Relaxed surfaces of CuAl3Sb2Te2 (P-4m2)

Miller indices refer to the conventional cell with roughly a = 4.3 Å, c = 12.2 Å. A slab's termination, or an adsorbate's site, needn't be the most stable one. Unless it was free, the lattice is the bulk crystal's, which may come from another functional.

A (001) slab (3 Al, 1 Cu, 2 Sb and 2 Te atoms), relaxed in r2SCAN with the first 4 atoms held:
8
Lattice="4.3197 0 0 0 4.3197 0 0 0 25.0542" pbc="T T F"
Al 2.16 2.16 10.132
Sb 0 2.16 11.678
Al 0 0 13.237
Sb 2.16 0 14.796
Cu 0 0 7.473
Te 2.16 0 8.464
Al 2.16 2.16 16.416
Te 0 2.16 17.894
